Relaxed structures from a DFT study of these cases:
- Mo(CO)6 adsorbed on a full inhibitor layer of 2,2,6,6-tetramethyl-3,5-heptanedione (enol) (bound by Hthd → C11H19O2* + ½ H2; 1.3 per nm²) on bare W(110)
- the reaction Mo(CO)6 → Mo(CO)5* + CO* at a full inhibitor layer of 2,2,6,6-tetramethyl-3,5-heptanedione (enol) (bound by Hthd → C11H19O2* + ½ H2; 1.3 per nm²) on bare W(110)
- the reaction Mo(CO)6 → Mo(CO)6* (between the inhibitors) at a full inhibitor layer of 2,2,6,6-tetramethyl-3,5-heptanedione (enol) (bound by Hthd → C11H19O2* + ½ H2; 1.3 per nm²) on bare W(110)
- Mo(CO)6 adsorbed on a full inhibitor layer of 2,2,6,6-tetramethyl-3,5-heptanedione (enol) (bound by Hthd → C11H19O2* + ½ H2; 1.3 per nm²), less one molecule per cell, on bare W(110)
- the reaction Mo(CO)6 → Mo(CO)5* + CO* at a full inhibitor layer of 2,2,6,6-tetramethyl-3,5-heptanedione (enol) (bound by Hthd → C11H19O2* + ½ H2; 1.3 per nm²), less one molecule per cell, on bare W(110)

They can include metastable forms and reference structures, such as a clean host or a free molecule. Learned potentials proposed many of the starting structures, and made any amorphous part.

A slab (C28H38MoO10W84), relaxed in r2SCAN+rVV10 with the first 42 atoms held:
161
Lattice="12.9382 0 0 -5.9863 11.47 0 0 0 27.5" pbc="T T F"
W 3.862 0.273 6
W 11.586 0.819 6
W 6.373 1.365 6
W 1.159 1.912 6
W 8.883 2.458 6
W 3.669 3.004 6
W -1.545 3.55 6
W 6.179 4.096 6
W 0.965 4.643 6
W 8.69 5.189 6
W 3.476 5.735 6
W -1.738 6.281 6
W 5.986 6.827 6
W 0.772 7.374 6
W 8.497 7.92 6
W 3.283 8.466 6
W -1.931 9.012 6
W 5.793 9.558 6
W 0.579 10.104 6
W -4.635 10.651 6
W 3.09 11.197 6
W 0 0 8.235
W 7.724 0.546 8.235
W 2.51 1.092 8.235
W 10.235 1.639 8.235
W 5.021 2.185 8.235
W -0.193 2.731 8.235
W 7.531 3.277 8.235
W 2.317 3.823 8.235
W 10.042 4.37 8.235
W 4.828 4.916 8.235
W -0.386 5.462 8.235
W 7.338 6.008 8.235
W 2.124 6.554 8.235
W -3.09 7.101 8.235
W 4.635 7.647 8.235
W -0.579 8.193 8.235
W 7.145 8.739 8.235
W 1.931 9.285 8.235
W -3.283 9.832 8.235
W 4.441 10.378 8.235
W -0.772 10.924 8.235
W 6.361 1.372 10.437
W -1.544 3.553 10.45
W 5.985 6.824 10.449
W -1.92 9.006 10.44
W 0.574 10.118 10.45
W 3.867 0.26 10.451
W 11.578 0.829 10.47
W 1.156 1.903 10.512
W 8.867 2.449 10.482
W 3.66 3.002 10.478
W 6.182 4.105 10.471
W 0.965 4.638 10.484
W 8.69 5.189 10.459
W 3.479 5.739 10.489
W -1.741 6.273 10.47
W 0.783 7.375 10.479
W 8.512 7.931 10.483
W 3.287 8.475 10.512
W 5.802 9.548 10.47
W -4.628 10.665 10.522
W 3.084 11.182 10.52
W 10.274 1.669 12.626
W 5.05 2.176 12.606
W 7.536 3.313 12.624
W 10.042 4.351 12.614
W 4.846 4.937 12.622
W -0.403 5.44 12.613
W 7.345 6.028 12.61
W -3.09 7.064 12.626
W -0.607 8.199 12.609
W 7.106 8.706 12.628
W -0.774 10.922 12.554
W 2.644 1.101 12.746
W -0.178 2.711 12.677
W 2.365 3.856 12.677
W 2.073 6.522 12.681
W 4.618 7.668 12.677
W 1.796 9.281 12.743
W 4.49 10.42 12.698
W 6.902 11.424 12.7
W 7.668 0.577 12.759
W -3.227 9.805 12.768
O 0.502 1.286 14.208
O 3.92 9.09 14.205
O 10.03 0.386 14.254
O 7.369 9.99 14.253
C 8.678 0.451 14.73
C -4.218 9.938 14.742
C 2.05 10.587 14.726
C -3.596 11.283 14.734
C 1.821 1.175 14.761
H 2.954 3.726 14.814
H 1.408 6.686 14.838
C 2.6 9.216 14.757
H 1.137 3.877 15.025
H 3.223 6.507 15.021
H 8.682 3.3 15.158
H 8.574 7.117 15.182
H 1.106 10.605 15.257
H -2.653 11.282 15.267
H 10.261 2.593 15.525
C 2.077 3.561 15.488
C 2.294 6.84 15.499
H 6.573 2.023 15.585
H -2.157 8.263 15.583
H 7.062 7.881 15.694
H 4.19 1.845 15.945
C 9.226 2.664 15.868
C 8.121 7.765 15.942
H 0.225 8.629 15.946
C 8.569 1.294 16.019
C 2.033 2.112 15.951
O 5.27 4.865 15.986
C 2.37 8.291 15.951
C -4.101 9.112 16.042
H 2.254 4.226 16.334
C 7.106 1.521 16.399
H 2.119 6.183 16.353
C -2.633 8.845 16.377
H -0.078 2.293 16.451
H 4.47 8.028 16.459
H -2.06 9.766 16.514
H 6.577 0.594 16.639
C 3.357 1.816 16.655
C 1.057 8.627 16.659
H 9.228 3.174 16.834
H 10.301 0.283 16.874
C 0.855 2 16.936
H 8.197 7.249 16.904
C 3.552 8.39 16.929
H 7.168 10.184 16.944
C 5.415 4.917 17.117
C 9.281 0.554 17.161
H 3.36 0.85 17.162
H 1.091 9.595 17.161
C -4.745 9.897 17.192
H 0.734 0.99 17.319
H 7.064 2.158 17.286
H -2.568 8.277 17.309
H 3.73 9.408 17.267
H 3.533 2.584 17.412
H 0.847 7.867 17.415
H -4.17 10.796 17.411
H 2.752 11.117 17.427
H 1.023 2.671 17.782
H 3.345 7.77 17.805
H 9.331 1.187 18.05
H -4.771 9.289 18.098
O 8.771 4.782 18.886
C 7.638 4.86 18.997
C 5.786 7.068 19.106
O 5.908 8.202 19.131
Mo 5.594 5.021 19.167
C 3.551 5.18 19.235
O 2.41 5.259 19.23
C 5.443 2.983 19.373
O 5.363 1.857 19.542
C 5.713 5.135 21.213
O 5.77 5.194 22.351

A slab (C28H38MoO10W84), relaxed in r2SCAN+rVV10 with the first 42 atoms held:
161
Lattice="12.9382 0 0 -5.9863 11.47 0 0 0 27.5" pbc="T T F"
W 3.862 0.273 6
W 11.586 0.819 6
W 6.373 1.365 6
W 1.159 1.912 6
W 8.883 2.458 6
W 3.669 3.004 6
W -1.545 3.55 6
W 6.179 4.096 6
W 0.965 4.643 6
W 8.69 5.189 6
W 3.476 5.735 6
W -1.738 6.281 6
W 5.986 6.827 6
W 0.772 7.374 6
W 8.497 7.92 6
W 3.283 8.466 6
W -1.931 9.012 6
W 5.793 9.558 6
W 0.579 10.104 6
W -4.635 10.651 6
W 3.09 11.197 6
W 0 0 8.235
W 7.724 0.546 8.235
W 2.51 1.092 8.235
W 10.235 1.639 8.235
W 5.021 2.185 8.235
W -0.193 2.731 8.235
W 7.531 3.277 8.235
W 2.317 3.823 8.235
W 10.042 4.37 8.235
W 4.828 4.916 8.235
W -0.386 5.462 8.235
W 7.338 6.008 8.235
W 2.124 6.554 8.235
W -3.09 7.101 8.235
W 4.635 7.647 8.235
W -0.579 8.193 8.235
W 7.145 8.739 8.235
W 1.931 9.285 8.235
W -3.283 9.832 8.235
W 4.441 10.378 8.235
W -0.772 10.924 8.235
W 6.364 1.373 10.443
W -1.542 3.557 10.446
W -1.922 9.005 10.44
W 0.573 10.115 10.447
W 3.867 0.259 10.45
W 11.577 0.828 10.469
W 1.156 1.902 10.515
W 8.865 2.449 10.485
W 3.66 3.002 10.479
W 6.183 4.104 10.474
W 0.965 4.635 10.484
W 8.689 5.188 10.46
W 3.481 5.738 10.487
W -1.741 6.274 10.47
W 5.986 6.825 10.452
W 0.783 7.373 10.475
W 8.511 7.931 10.482
W 3.289 8.475 10.51
W 5.801 9.548 10.473
W -4.629 10.665 10.524
W 3.083 11.181 10.517
W 10.272 1.686 12.606
W 5.047 2.176 12.607
W 7.543 3.303 12.646
W 10.054 4.357 12.609
W 4.844 4.933 12.619
W -0.393 5.44 12.619
W 7.345 6.03 12.608
W -3.092 7.064 12.627
W -0.608 8.193 12.61
W 7.104 8.71 12.634
W -0.777 10.921 12.552
W 2.644 1.1 12.745
W -0.184 2.713 12.681
W 2.365 3.856 12.679
W 2.086 6.519 12.663
W 4.615 7.677 12.684
W 1.794 9.262 12.733
W 4.483 10.417 12.708
W 6.891 11.427 12.705
W 7.659 0.555 12.764
W -3.235 9.805 12.768
O 9.923 0.399 14.196
O 0.483 1.291 14.216
O 3.932 9.101 14.247
O 7.347 9.996 14.262
C 8.592 0.43 14.742
C -4.238 9.942 14.74
C 2.006 10.55 14.733
C -3.611 11.286 14.731
C 1.808 1.181 14.756
H 2.946 3.754 14.833
C 2.586 9.193 14.75
H 1.927 6.437 14.893
H 1.122 3.861 14.992
H 7.606 3.054 15.085
H 9.399 3.107 15.161
H 8.49 7.135 15.177
H 1.054 10.535 15.247
H 3.681 6.714 15.265
H -2.668 11.282 15.266
C 2.057 3.568 15.483
H 0.203 8.121 15.549
C 2.662 6.852 15.626
H -2.204 8.207 15.565
C 8.497 2.796 15.691
H 7.011 7.924 15.744
H 4.185 1.878 15.91
C 2.029 2.119 15.945
C 8.512 1.302 16.012
O 5.392 4.698 16.011
C 8.075 7.785 15.956
C 2.329 8.294 15.959
C -4.116 9.117 16.041
H 6.352 1.071 16.131
H 2.186 4.242 16.331
H 10.651 1.373 16.397
C 0.863 8.344 16.394
C -2.65 8.819 16.353
H -0.067 2.334 16.477
H 2.528 6.228 16.512
H -2.05 9.728 16.452
C 3.363 1.832 16.633
H 8.431 3.385 16.61
C 7.228 0.989 16.783
H 4.275 8.783 16.816
H 0.583 9.312 16.811
C 9.742 1.029 16.893
C 0.862 2.001 16.942
H 8.171 7.26 16.911
H 7.19 10.223 16.968
H 3.386 0.862 17.132
C 5.479 4.793 17.144
C 3.228 8.733 17.124
H 3.874 11.436 17.099
H 0.688 7.592 17.167
C -4.725 9.916 17.201
H 1.257 11.463 17.228
H 0.718 0.982 17.292
H -2.579 8.274 17.298
H 3.539 2.597 17.392
H -4.129 10.803 17.411
H 2.927 9.713 17.495
H 7.113 1.711 17.594
H 9.646 1.559 17.844
H 1.055 2.64 17.808
H 3.141 8.026 17.953
H -4.75 9.309 18.108
O 5.928 8.146 19.041
O 8.743 4.634 19.105
C 7.609 4.754 19.139
C 5.794 7.013 19.057
Mo 5.564 4.975 19.195
C 3.525 5.187 19.193
O 2.388 5.299 19.169
C 5.344 2.949 19.462
O 5.218 1.832 19.659
C 5.61 5.178 21.236
O 5.627 5.293 22.372

A slab (C28H38MoO10W84), relaxed in r2SCAN+rVV10 with the first 42 atoms held:
161
Lattice="12.9382 0 0 -5.9863 11.47 0 0 0 27.5" pbc="T T F"
W 3.862 0.273 6
W 11.586 0.819 6
W 6.373 1.365 6
W 1.159 1.912 6
W 8.883 2.458 6
W 3.669 3.004 6
W -1.545 3.55 6
W 6.179 4.096 6
W 0.965 4.643 6
W 8.69 5.189 6
W 3.476 5.735 6
W -1.738 6.281 6
W 5.986 6.827 6
W 0.772 7.374 6
W 8.497 7.92 6
W 3.283 8.466 6
W -1.931 9.012 6
W 5.793 9.558 6
W 0.579 10.104 6
W -4.635 10.651 6
W 3.09 11.197 6
W 0 0 8.235
W 7.724 0.546 8.235
W 2.51 1.092 8.235
W 10.235 1.639 8.235
W 5.021 2.185 8.235
W -0.193 2.731 8.235
W 7.531 3.277 8.235
W 2.317 3.823 8.235
W 10.042 4.37 8.235
W 4.828 4.916 8.235
W -0.386 5.462 8.235
W 7.338 6.008 8.235
W 2.124 6.554 8.235
W -3.09 7.101 8.235
W 4.635 7.647 8.235
W -0.579 8.193 8.235
W 7.145 8.739 8.235
W 1.931 9.285 8.235
W -3.283 9.832 8.235
W 4.441 10.378 8.235
W -0.772 10.924 8.235
W -1.515 3.548 10.411
W 8.71 5.164 10.448
W 5.947 6.825 10.44
W 0.562 10.131 10.449
W 3.862 0.259 10.465
W 11.588 0.813 10.455
W 6.398 1.381 10.47
W 1.16 1.905 10.492
W 8.889 2.453 10.473
W 3.67 3.026 10.485
W 6.185 4.091 10.526
W 0.974 4.646 10.472
W 3.474 5.741 10.472
W -1.742 6.276 10.476
W 0.766 7.391 10.465
W 8.509 7.929 10.517
W 3.255 8.491 10.46
W -1.948 8.997 10.47
W 5.792 9.543 10.47
W -4.645 10.651 10.531
W 3.087 11.183 10.51
W -0.776 10.872 12.536
W 10.279 1.716 12.565
W 5.017 2.117 12.646
W -0.175 2.724 12.634
W 10.096 4.328 12.606
W -0.344 5.445 12.582
W 7.389 6.042 12.582
W 2.095 6.533 12.636
W 4.558 7.669 12.619
W -0.617 8.167 12.627
W 2.592 1.153 12.721
W 2.366 3.876 12.669
W -3.03 7.076 12.748
W 7.081 8.704 12.688
W 1.773 9.287 12.728
W 4.439 10.41 12.689
W 6.881 11.397 12.709
W 7.72 0.591 12.796
W 4.856 4.934 12.825
W -3.275 9.784 12.838
W 7.566 3.292 12.857
O 9.751 0.333 14.031
C 8.504 5.019 14.02
C 5.834 6.462 14.042
O 0.496 1.309 14.134
C 5.837 3.334 14.21
O 3.598 9.132 14.169
O -5.245 10.084 14.152
O 5.826 7.817 14.293
O 9.769 5.452 14.362
O 5.195 2.297 14.729
H 1.821 4.157 14.745
H 1.529 6.549 14.663
C 1.805 10.614 14.74
C 2.506 0.083 14.756
C 8.555 0.406 14.82
C 1.774 1.345 14.768
C 2.311 9.231 14.78
C -3.963 10.16 14.841
H 3.487 3.438 15.103
H 3.292 6.648 15.221
H 3.456 0.211 15.265
Mo 6.688 4.999 15.337
H 0.86 10.699 15.27
H 10.452 2.344 15.374
H 8.124 7.65 15.426
H -0.141 8.271 15.376
C 2.487 3.639 15.48
C 2.25 6.84 15.475
H 8.869 3.092 15.554
H -0.183 3.204 15.66
H -3.063 7.599 15.663
C 1.824 2.352 15.934
C 1.977 8.265 15.912
C 9.56 2.388 16.005
C -4.004 7.976 16.074
C 8.927 1.018 16.168
C -3.963 9.483 16.206
H 10.966 0.273 16.272
H 2.58 4.348 16.303
H 1.971 6.161 16.28
C 0.496 8.383 16.264
H -1.814 9.642 16.273
C 0.399 2.667 16.415
H 6.855 1.562 16.504
H 6.829 9.587 16.534
C 6.181 6.47 16.579
H -0.151 1.763 16.682
C 8.176 5.001 16.682
H 0.271 9.34 16.736
C 10.022 0.139 16.803
C 5.721 4.017 16.783
H 3.792 10.556 16.777
H 3.65 1.583 16.855
C -2.66 9.82 16.938
C 7.68 1.093 17.047
H 9.87 2.766 16.981
H 0.222 7.597 16.972
H 3.861 8.523 16.991
C -5.193 9.966 16.989
H -5.253 11.056 17.008
C 2.623 1.826 17.128
H 8.794 7.531 17.059
C 2.792 8.498 17.194
H 0.462 3.303 17.302
H -2.613 10.844 17.298
H 7.355 0.1 17.368
O 5.875 7.247 17.372
O 8.957 5.071 17.522
H 2.145 0.954 17.57
O 5.211 3.495 17.672
H 2.495 9.421 17.691
H 10.172 0.436 17.844
H -2.553 9.155 17.798
H 7.885 1.681 17.944
H 2.67 2.604 17.892
H 2.606 7.676 17.89
H 7.787 9.604 18.019

A slab (C28H38MoO10W84), relaxed in r2SCAN+rVV10 with the first 42 atoms held:
161
Lattice="12.9382 0 0 -5.9863 11.47 0 0 0 27.5" pbc="T T F"
W 3.862 0.273 6
W 11.586 0.819 6
W 6.373 1.365 6
W 1.159 1.912 6
W 8.883 2.458 6
W 3.669 3.004 6
W -1.545 3.55 6
W 6.179 4.096 6
W 0.965 4.643 6
W 8.69 5.189 6
W 3.476 5.735 6
W -1.738 6.281 6
W 5.986 6.827 6
W 0.772 7.374 6
W 8.497 7.92 6
W 3.283 8.466 6
W -1.931 9.012 6
W 5.793 9.558 6
W 0.579 10.104 6
W -4.635 10.651 6
W 3.09 11.197 6
W 0 0 8.235
W 7.724 0.546 8.235
W 2.51 1.092 8.235
W 10.235 1.639 8.235
W 5.021 2.185 8.235
W -0.193 2.731 8.235
W 7.531 3.277 8.235
W 2.317 3.823 8.235
W 10.042 4.37 8.235
W 4.828 4.916 8.235
W -0.386 5.462 8.235
W 7.338 6.008 8.235
W 2.124 6.554 8.235
W -3.09 7.101 8.235
W 4.635 7.647 8.235
W -0.579 8.193 8.235
W 7.145 8.739 8.235
W 1.931 9.285 8.235
W -3.283 9.832 8.235
W 4.441 10.378 8.235
W -0.772 10.924 8.235
W 6.424 1.354 10.442
W -1.523 3.554 10.425
W 0.928 4.674 10.416
W 3.875 0.291 10.504
W 11.599 0.811 10.457
W 1.17 1.917 10.52
W 8.914 2.441 10.467
W 3.671 3.004 10.484
W 6.191 4.075 10.49
W 8.695 5.172 10.458
W 3.478 5.752 10.498
W -1.765 6.279 10.468
W 5.965 6.781 10.488
W 0.765 7.406 10.455
W 8.503 7.916 10.487
W 3.278 8.471 10.489
W -1.942 9.016 10.451
W 5.789 9.518 10.463
W 0.569 10.135 10.451
W -4.627 10.68 10.52
W 3.099 11.166 10.516
W 10.304 1.684 12.544
W 2.145 3.937 12.599
W -0.407 5.489 12.565
W 2.055 6.586 12.609
W -0.624 8.206 12.588
W 7.123 8.697 12.573
W -0.769 10.909 12.57
W 5.248 2.115 12.713
W -0.187 2.731 12.667
W 7.627 3.259 12.665
W 10.075 4.361 12.699
W 4.699 4.806 12.726
W 7.313 6.019 12.706
W -3.104 7.166 12.658
W 1.753 9.31 12.728
W 4.484 10.354 12.68
W 6.907 11.403 12.692
W -3.241 9.873 12.772
W 7.767 0.56 12.873
W 2.617 1.238 12.907
W 4.693 7.642 12.86
C 3.672 2.973 13.709
O 9.752 0.294 13.981
O 3.651 9.086 14.145
O 7.615 9.972 14.141
O 0.587 1.236 14.158
C 5.756 6.113 14.187
C 8.523 4.365 14.282
O 3.353 4.085 14.4
H 1.293 6.534 14.579
O 9.696 4.634 14.743
H 8.799 7.14 14.767
O 5.145 7.153 14.765
C 2.345 9.135 14.761
C -4.023 9.94 14.773
C 1.859 10.523 14.765
C 8.625 0.313 14.897
C 1.756 1.128 14.943
C -3.52 11.323 14.857
Mo 6.554 4.315 15.035
H 3.12 6.478 14.959
H -2.407 7.645 15.048
C 2.12 6.702 15.322
H 0.919 10.609 15.303
H 1.376 3.898 15.39
H -0.108 8.367 15.445
H -2.592 11.399 15.414
H 10.47 2.284 15.472
C 6.136 2.402 15.522
C -3.413 7.573 15.486
H -0.142 3.076 15.781
H 5.233 11.434 15.808
O 5.792 1.352 15.877
C 2.016 8.123 15.862
H 6.958 8.291 15.984
C -3.897 8.949 15.952
C 0.892 3.231 16.098
H 1.906 5.961 16.094
H 8.974 2.839 16.228
C 9.219 0.694 16.279
C 1.637 1.904 16.263
C 9.773 2.11 16.297
H 3.636 2.742 16.291
H -3.355 6.854 16.304
C 0.568 8.343 16.31
C 5.102 4.817 16.376
H 4.162 10.164 16.361
H -1.891 9.627 16.461
C 4.423 11.207 16.503
C 7.597 4.849 16.639
C 7.679 8.778 16.643
H -0.178 0.808 16.763
H 3.981 8.074 16.81
C 2.994 2.132 16.916
H 0.444 9.271 16.871
H 7.259 9.737 16.949
H 0.26 7.519 16.958
C -2.85 9.449 16.954
H 3.508 1.194 17.13
H 0.861 3.733 17.07
C 2.937 8.215 17.09
C 0.785 1.043 17.211
H 10.316 2.281 17.232
O 4.413 5.187 17.214
C 8.229 0.539 17.434
H 1.694 11.067 17.396
H 1.287 0.114 17.472
H 7.507 1.35 17.463
H 7.799 8.152 17.531
H -3.154 10.368 17.455
H 4.798 11.333 17.521
O 8.217 5.144 17.564
H 2.824 9.168 17.606
H -2.693 8.685 17.718
H 2.671 7.42 17.79
H 2.849 2.654 17.865
H 0.602 1.6 18.134
H 8.786 0.561 18.373

A slab (C17H19MoO8W84), relaxed in r2SCAN+rVV10 with the first 42 atoms held:
129
Lattice="12.9382 0 0 -5.9863 11.47 0 0 0 25" pbc="T T F"
W 3.862 0.273 6
W 11.586 0.819 6
W 6.373 1.365 6
W 1.159 1.912 6
W 8.883 2.458 6
W 3.669 3.004 6
W -1.545 3.55 6
W 6.179 4.096 6
W 0.965 4.643 6
W 8.69 5.189 6
W 3.476 5.735 6
W -1.738 6.281 6
W 5.986 6.827 6
W 0.772 7.374 6
W 8.497 7.92 6
W 3.283 8.466 6
W -1.931 9.012 6
W 5.793 9.558 6
W 0.579 10.104 6
W -4.635 10.651 6
W 3.09 11.197 6
W 0 0 8.235
W 7.724 0.546 8.235
W 2.51 1.092 8.235
W 10.235 1.639 8.235
W 5.021 2.185 8.235
W -0.193 2.731 8.235
W 7.531 3.277 8.235
W 2.317 3.823 8.235
W 10.042 4.37 8.235
W 4.828 4.916 8.235
W -0.386 5.462 8.235
W 7.338 6.008 8.235
W 2.124 6.554 8.235
W -3.09 7.101 8.235
W 4.635 7.647 8.235
W -0.579 8.193 8.235
W 7.145 8.739 8.235
W 1.931 9.285 8.235
W -3.283 9.832 8.235
W 4.441 10.378 8.235
W -0.772 10.924 8.235
W 3.858 0.265 10.445
W 6.361 1.38 10.447
W 3.523 5.718 10.437
W -1.936 9.026 10.41
W 11.568 0.815 10.493
W 1.145 1.912 10.517
W 8.874 2.445 10.49
W 3.67 3.004 10.488
W -1.534 3.57 10.477
W 6.197 4.088 10.472
W 0.973 4.653 10.497
W 8.701 5.189 10.465
W -1.724 6.284 10.502
W 6.007 6.813 10.453
W 0.774 7.375 10.466
W 8.512 7.936 10.474
W 3.279 8.468 10.462
W 5.805 9.548 10.466
W 0.57 10.121 10.461
W -4.647 10.675 10.531
W 3.069 11.185 10.496
W 10.251 1.699 12.599
W 5.039 2.186 12.616
W 7.547 3.282 12.624
W 10.059 4.365 12.64
W 7.378 6.014 12.585
W 2.206 6.486 12.63
W -3.12 7.07 12.603
W 4.699 7.693 12.636
W -0.641 8.26 12.637
W -0.77 10.934 12.551
W 2.615 1.072 12.73
W -0.171 2.779 12.7
W 2.361 3.856 12.678
W 4.853 4.896 12.731
W -0.389 5.476 12.739
W 7.102 8.763 12.678
W 1.815 9.238 12.676
W -3.266 9.815 12.701
W 4.357 10.387 12.739
W 7.698 0.556 12.782
W 6.811 11.452 12.753
C 1.024 7.467 13.946
C 2.889 10.67 14.135
O 0.605 1.311 14.166
C 4.37 6.583 14.317
O 7.241 10.031 14.32
O -0.219 7.102 14.383
O 8.166 0.153 14.731
H 2.933 3.707 14.72
C -4.331 9.895 14.698
C -3.601 11.186 14.696
C 1.904 1.117 14.756
O 4.733 5.511 14.856
H 7.885 7.206 15.001
Mo 2.966 8.36 14.987
H 1.119 3.772 15.087
H -2.627 7.609 15.168
H -2.659 11.114 15.232
C 2.11 3.504 15.457
H 4.35 1.873 15.673
H -1.96 9.098 15.832
C 2.193 2.054 15.923
C 7.771 7.817 15.91
C -4.157 8.964 15.925
H 6.742 8.166 15.96
C -2.755 8.361 15.961
C 1.494 9.236 16.013
C 4.334 9.293 16.134
H 2.347 4.188 16.269
C 2.753 6.947 16.375
C 3.6 1.81 16.471
H 0.132 2.016 16.631
O 0.606 9.682 16.582
H 7.959 7.158 16.761
O 5.04 9.878 16.823
H -2.593 7.851 16.913
H 3.696 0.838 16.958
C 1.139 1.872 17.028
H 3.836 2.576 17.211
O 2.66 6.206 17.247
C -4.396 9.771 17.21
H -5.362 10.275 17.172
H -3.61 10.511 17.362
H 1.195 0.881 17.472
H 1.304 2.609 17.816
H -4.396 9.103 18.074

A slab (C17H19MoO8W84), relaxed in r2SCAN+rVV10 with the first 42 atoms held:
129
Lattice="12.9382 0 0 -5.9863 11.47 0 0 0 25" pbc="T T F"
W 3.862 0.273 6
W 11.586 0.819 6
W 6.373 1.365 6
W 1.159 1.912 6
W 8.883 2.458 6
W 3.669 3.004 6
W -1.545 3.55 6
W 6.179 4.096 6
W 0.965 4.643 6
W 8.69 5.189 6
W 3.476 5.735 6
W -1.738 6.281 6
W 5.986 6.827 6
W 0.772 7.374 6
W 8.497 7.92 6
W 3.283 8.466 6
W -1.931 9.012 6
W 5.793 9.558 6
W 0.579 10.104 6
W -4.635 10.651 6
W 3.09 11.197 6
W 0 0 8.235
W 7.724 0.546 8.235
W 2.51 1.092 8.235
W 10.235 1.639 8.235
W 5.021 2.185 8.235
W -0.193 2.731 8.235
W 7.531 3.277 8.235
W 2.317 3.823 8.235
W 10.042 4.37 8.235
W 4.828 4.916 8.235
W -0.386 5.462 8.235
W 7.338 6.008 8.235
W 2.124 6.554 8.235
W -3.09 7.101 8.235
W 4.635 7.647 8.235
W -0.579 8.193 8.235
W 7.145 8.739 8.235
W 1.931 9.285 8.235
W -3.283 9.832 8.235
W 4.441 10.378 8.235
W -0.772 10.924 8.235
W 3.861 0.267 10.427
W 3.309 8.468 10.447
W 11.582 0.813 10.453
W 6.359 1.374 10.463
W 1.141 1.915 10.509
W 8.87 2.455 10.489
W 3.654 2.997 10.481
W -1.558 3.542 10.489
W 6.177 4.103 10.46
W 0.962 4.636 10.479
W 8.688 5.183 10.482
W 3.484 5.738 10.483
W -1.737 6.276 10.465
W 6.001 6.83 10.469
W 0.788 7.382 10.477
W 8.517 7.925 10.465
W -1.908 9.023 10.456
W 5.806 9.54 10.476
W 0.586 10.116 10.474
W -4.638 10.662 10.516
W 3.088 11.207 10.476
W 5.024 2.188 12.601
W 10.088 4.424 12.639
W 4.845 4.908 12.607
W -0.372 5.449 12.631
W 7.354 6.045 12.596
W 2.098 6.543 12.615
W -3.089 7.085 12.629
W -0.608 8.138 12.594
W 4.427 10.404 12.624
W 7.69 0.595 12.67
W 2.594 1.076 12.714
W -0.176 2.741 12.679
W 7.507 3.284 12.701
W 2.372 3.878 12.707
W 4.619 7.659 12.729
W 7.133 8.754 12.671
W 1.869 9.246 12.703
W -3.28 9.811 12.678
W -0.758 10.945 12.693
W 6.846 11.467 12.702
W 10.185 1.667 12.766
C 9.201 2.715 14.125
C 0.846 10.443 14.102
O 0.645 1.317 14.152
C 3.968 9.147 14.298
O 7.183 10.05 14.314
H 3.069 3.682 14.712
C -4.4 9.901 14.698
O -0.345 10.552 14.688
C -3.619 11.157 14.686
C 1.933 1.102 14.754
O 8.479 3.474 14.796
O 4.395 8.065 14.813
Mo 2.911 10.924 14.923
H 1.241 3.758 15.019
H 7.666 7.267 15.021
H -2.781 7.541 15.155
H -2.67 11.042 15.203
C 2.222 3.492 15.425
H 4.417 1.761 15.572
H -2.045 9.011 15.81
C 10.551 0.05 15.926
C 7.754 0.82 15.918
C 2.28 2.043 15.906
C 7.624 7.875 15.938
C -2.867 8.304 15.947
C -4.243 8.964 15.924
H 6.616 8.28 16.026
H 2.418 4.199 16.235
C 2.394 9.607 16.339
C 3.699 1.756 16.401
O 11.473 0.353 16.537
O 7.074 1.503 16.534
H 0.266 2.179 16.718
H 7.807 7.199 16.775
H 3.778 0.793 16.907
H -2.719 7.786 16.897
C 1.269 1.917 17.054
H 4.001 2.528 17.11
O 2.107 8.806 17.104
C -4.424 9.79 17.208
H -5.369 10.335 17.182
H -3.606 10.5 17.341
H 1.239 0.908 17.457
H 1.551 2.598 17.86
H -4.436 9.127 18.076
